Relaxed point defects in MgB9N (R-3m)

Each is one defect in a periodic cell, named by the atoms that it adds and removes. Nearby atoms may have rearranged, and its site needn't be the most stable one. Unless it was free, the lattice is the bulk crystal's, which may come from another functional.

Ge in place of one N atom (B72GeMg8N7, charge -1), loosely relaxed in r2SCAN:
88
Lattice="-5.4778 -3.1626 6.6623 0 6.3252 6.6623 -5.4778 3.1626 -6.6623" pbc="T T T"
B -6.385 2.639 -5.327
B -4.575 2.639 -5.324
B -5.48 4.208 -5.325
B -7.391 2.058 -4.053
B -3.572 2.054 -4.045
B -5.486 5.369 -4.048
Mg -5.488 3.158 -3.28
Ge -5.469 3.167 -0.999
B -5.476 1.434 -0.285
B -6.973 4.028 -0.284
B -3.978 4.028 -0.272
B -9.493 0.844 0.326
B -6.937 0.786 0.332
B -4.016 0.783 0.333
B -1.463 0.842 0.324
B -8.265 3.086 0.332
B -2.69 3.088 0.336
B -6.808 5.618 0.333
B -4.148 5.614 0.336
B -5.48 7.8 0.325
N -8.213 1.583 0.661
N -2.743 1.582 0.661
N -5.479 6.321 0.661
B -6.365 -0.55 1.374
B -4.593 -0.555 1.373
B -5.478 0.964 1.364
B -9.137 4.251 1.374
B -7.383 4.263 1.365
B -3.568 4.266 1.373
B -1.814 4.256 1.372
B -8.255 5.789 1.372
B -2.7 5.79 1.371
B -7.32 -1.1 2.633
B -3.642 -1.109 2.632
B -5.477 2.152 2.582
B -10.09 3.698 2.633
B -6.353 3.669 2.584
B -4.599 3.67 2.589
B -0.857 3.715 2.632
B -8.259 6.889 2.63
B -2.69 6.889 2.63
Mg -8.204 1.586 2.767
Mg -2.765 1.602 2.763
Mg -5.471 6.293 2.764
Mg -5.476 0.02 3.922
Mg -8.199 4.737 3.922
Mg -2.732 4.748 3.919
B -6.339 2.664 4.034
B -4.623 2.667 4.039
B -5.479 4.15 4.041
B -8.199 -0.583 4.076
B -2.761 -0.577 4.067
B -10.081 2.676 4.074
B -0.885 2.684 4.067
B -7.357 7.384 4.065
B -3.595 7.378 4.068
B -8.135 0.597 5.32
B -2.822 0.6 5.315
B -9.027 2.141 5.319
B -7.272 2.126 5.319
B -3.69 2.128 5.324
B -1.935 2.144 5.312
B -5.479 5.226 5.325
B -6.368 6.742 5.315
B -4.587 6.738 5.312
N -5.478 -0.002 6.01
N -8.218 4.744 6.01
N -2.737 4.744 6.008
B -5.476 -1.48 6.346
B -9.497 5.485 6.347
B -1.458 5.483 6.345
B -6.728 0.76 6.356
B -4.227 0.757 6.358
B -8.183 3.281 6.356
B -2.77 3.281 6.355
B -6.936 5.448 6.357
B -4.021 5.448 6.356
B -6.739 2.434 7.003
B -4.218 2.43 7.008
B -5.482 4.619 7.008
N -5.479 3.162 7.372
Mg -5.479 3.162 9.439
B -5.478 1.023 10.734
B -7.329 4.23 10.732
B -3.622 4.233 10.736
B -5.475 2.143 11.987
B -6.358 3.672 11.987
B -4.594 3.671 11.986

Ge in place of one N atom (B72GeMg8N7, charge +1), loosely relaxed in r2SCAN:
88
Lattice="-5.4778 -3.1626 6.6623 0 6.3252 6.6623 -5.4778 3.1626 -6.6623" pbc="T T T"
B -6.369 2.647 -5.307
B -4.585 2.647 -5.312
B -5.478 4.194 -5.311
B -7.357 2.078 -4.04
B -3.598 2.078 -4.041
B -5.477 5.332 -4.042
Mg -5.464 3.165 -3.09
Ge -5.475 3.162 -0.37
B -5.482 1.361 -0.301
B -7.039 4.061 -0.286
B -3.916 4.066 -0.321
B -9.499 0.841 0.327
B -6.961 0.761 0.332
B -3.996 0.766 0.327
B -1.458 0.838 0.328
B -8.299 3.079 0.336
B -2.663 3.081 0.323
B -6.815 5.646 0.333
B -4.14 5.643 0.324
B -5.48 7.805 0.328
N -8.213 1.583 0.649
N -2.745 1.586 0.642
N -5.477 6.318 0.645
B -6.371 -0.559 1.376
B -4.584 -0.555 1.377
B -5.482 0.951 1.373
B -1.813 4.243 1.372
B -9.152 4.252 1.378
B -7.401 4.271 1.384
B -3.569 4.266 1.359
B -8.257 5.8 1.377
B -2.706 5.798 1.371
B -7.34 -1.101 2.631
B -3.617 -1.09 2.639
B -5.481 2.147 2.585
B -10.104 3.683 2.632
B -6.361 3.67 2.592
B -4.602 3.669 2.576
B -0.868 3.673 2.64
B -8.237 6.905 2.635
B -2.728 6.901 2.635
Mg -8.191 1.594 2.741
Mg -2.75 1.588 2.735
Mg -5.476 6.304 2.737
Mg -5.478 -0.013 3.937
Mg -2.733 4.747 3.933
Mg -8.234 4.753 3.936
B -6.329 2.668 4.035
B -4.609 2.666 4.023
B -5.47 4.157 4.028
B -8.2 -0.568 4.07
B -2.747 -0.57 4.078
B -10.068 2.669 4.067
B -0.877 2.661 4.08
B -7.345 7.389 4.071
B -3.609 7.394 4.076
B -8.116 0.596 5.297
B -2.829 0.59 5.31
B -7.265 2.128 5.311
B -3.679 2.124 5.311
B -1.925 2.15 5.308
B -9.016 2.161 5.296
B -5.475 5.232 5.312
B -6.38 6.735 5.304
B -4.578 6.74 5.303
N -5.476 -0.003 6.014
N -8.218 4.746 6.013
N -2.735 4.745 6.01
B -9.498 5.486 6.349
B -5.476 -1.481 6.35
B -6.715 0.759 6.357
B -4.237 0.757 6.359
B -8.175 3.292 6.356
B -2.772 3.291 6.355
B -6.94 5.438 6.359
B -4.012 5.442 6.355
B -1.457 5.483 6.352
B -6.736 2.435 7.005
B -4.219 2.435 7.004
B -5.477 4.618 7.005
N -5.475 3.165 7.367
Mg -5.473 3.165 9.443
B -5.478 1.001 10.745
B -7.348 4.242 10.741
B -3.606 4.243 10.748
B -5.479 2.14 11.987
B -6.363 3.673 11.987
B -4.595 3.673 11.985

Ge in place of one N atom (B72GeMg8N7, atomic moments summing to 0.6 μB), loosely relaxed in r2SCAN:
88
Lattice="-5.4778 -3.1626 6.6623 0 6.3252 6.6623 -5.4778 3.1626 -6.6623" pbc="T T T"
B -6.378 2.643 -5.323
B -4.581 2.643 -5.323
B -5.48 4.2 -5.324
B -7.372 2.069 -4.05
B -3.586 2.068 -4.048
B -5.479 5.349 -4.05
Mg -5.479 3.163 -3.209
Ge -5.479 3.161 -0.763
B -5.478 1.384 -0.295
B -7.018 4.051 -0.293
B -3.934 4.054 -0.293
B -9.496 0.842 0.321
B -6.949 0.773 0.329
B -4.007 0.773 0.33
B -1.461 0.84 0.321
B -8.283 3.083 0.33
B -2.674 3.085 0.33
B -6.812 5.631 0.33
B -4.143 5.629 0.33
B -5.48 7.802 0.321
N -8.213 1.583 0.648
N -2.744 1.584 0.647
N -5.478 6.319 0.648
B -6.368 -0.555 1.374
B -4.59 -0.557 1.373
B -5.48 0.957 1.366
B -9.143 4.251 1.374
B -7.39 4.265 1.367
B -3.566 4.266 1.367
B -1.812 4.251 1.372
B -8.256 5.792 1.373
B -2.702 5.794 1.372
B -7.331 -1.098 2.632
B -3.628 -1.1 2.632
B -5.478 2.151 2.576
B -10.094 3.688 2.632
B -6.354 3.669 2.578
B -4.6 3.669 2.578
B -0.86 3.69 2.633
B -8.244 6.897 2.63
B -2.712 6.898 2.631
Mg -8.188 1.597 2.746
Mg -2.77 1.6 2.744
Mg -5.476 6.288 2.744
Mg -5.477 0.011 3.926
Mg -8.207 4.74 3.926
Mg -2.74 4.743 3.924
B -6.335 2.667 4.028
B -4.62 2.667 4.028
B -5.477 4.152 4.03
B -8.202 -0.571 4.071
B -2.755 -0.571 4.069
B -10.073 2.669 4.069
B -0.883 2.668 4.07
B -7.349 7.386 4.067
B -3.608 7.388 4.07
B -8.12 0.602 5.306
B -2.834 0.601 5.306
B -7.263 2.131 5.315
B -3.692 2.13 5.316
B -9.015 2.153 5.306
B -1.939 2.151 5.304
B -5.478 5.223 5.317
B -6.373 6.731 5.305
B -4.584 6.731 5.304
N -5.478 -0.003 6.009
N -8.219 4.745 6.009
N -2.737 4.745 6.008
B -5.476 -1.481 6.343
B -9.498 5.485 6.343
B -1.458 5.483 6.343
B -6.72 0.762 6.356
B -4.235 0.758 6.356
B -8.178 3.287 6.356
B -2.773 3.286 6.354
B -6.938 5.441 6.356
B -4.018 5.442 6.354
B -6.736 2.436 7.005
B -4.219 2.433 7.006
B -5.481 4.617 7.006
N -5.477 3.163 7.374
Mg -5.476 3.163 9.444
B -5.478 1.007 10.739
B -7.344 4.24 10.737
B -3.612 4.239 10.738
B -5.477 2.141 11.982
B -6.36 3.672 11.981
B -4.594 3.672 11.981

Ge in place of one N atom (B72GeMg8N7, charge +2, atomic moments summing to 0.8 μB), loosely relaxed in r2SCAN:
88
Lattice="-5.4778 -3.1626 6.6623 0 6.3252 6.6623 -5.4778 3.1626 -6.6623" pbc="T T T"
B -6.367 2.649 -5.303
B -4.596 2.649 -5.311
B -5.481 4.184 -5.311
B -5.468 5.312 -4.051
B -7.345 2.085 -4.047
B -3.61 2.097 -4.05
Mg -5.462 3.175 -2.663
B -5.531 1.386 -0.349
B -7.041 4 -0.337
B -3.936 4.048 -0.253
B -9.513 0.832 0.311
B -6.99 0.752 0.308
B -3.987 0.787 0.291
B -1.458 0.835 0.319
B -8.323 3.06 0.313
B -2.639 3.096 0.343
Ge -5.46 3.171 0.256
B -6.792 5.64 0.296
B -4.118 5.65 0.342
B -5.483 7.805 0.319
N -8.227 1.576 0.637
N -2.746 1.597 0.636
N -5.469 6.309 0.637
B -4.582 -0.544 1.336
B -5.491 0.948 1.339
B -7.409 4.264 1.346
B -8.246 5.795 1.338
B -6.38 -0.558 1.35
B -9.155 4.245 1.353
B -3.49 4.31 1.398
B -1.761 4.271 1.364
B -2.661 5.827 1.363
B -7.344 -1.067 2.627
B -3.614 -1.09 2.598
B -5.474 2.144 2.554
B -10.077 3.661 2.629
B -6.363 3.68 2.562
B -4.559 3.695 2.587
B -0.831 3.676 2.618
B -8.235 6.907 2.594
B -2.707 6.932 2.613
Mg -8.31 1.527 2.724
Mg -2.648 1.524 2.719
Mg -5.481 6.429 2.718
Mg -5.476 -0.076 3.925
Mg -8.286 4.786 3.924
Mg -2.647 4.797 3.907
B -6.35 2.657 3.985
B -4.61 2.656 3.99
B -0.865 2.653 4.048
B -5.481 4.164 3.995
B -7.373 7.387 4.045
B -3.61 7.409 4.044
B -8.214 -0.567 4.073
B -2.765 -0.591 4.05
B -10.075 2.655 4.071
B -8.162 0.576 5.31
B -2.831 0.555 5.278
B -9.059 2.126 5.308
B -7.298 2.11 5.273
B -3.664 2.101 5.27
B -1.895 2.117 5.268
B -5.488 5.26 5.27
B -6.411 6.754 5.273
B -4.588 6.783 5.263
N -5.484 -0.009 5.992
N -8.227 4.741 5.991
N -2.736 4.744 5.979
B -5.482 -1.488 6.338
B -4.245 0.746 6.333
B -6.716 0.761 6.332
B -8.177 3.289 6.331
B -2.764 3.28 6.312
B -6.954 5.438 6.331
B -9.507 5.483 6.338
B -4.018 5.453 6.311
B -1.458 5.482 6.344
B -6.72 2.445 6.965
B -4.206 2.427 6.963
B -5.479 4.634 6.963
N -5.458 3.176 7.305
Mg -5.499 3.147 9.388
B -5.472 0.993 10.739
B -3.63 4.23 10.708
B -7.351 4.251 10.735
B -5.484 2.135 11.975
B -6.368 3.669 11.974
B -4.605 3.665 11.965
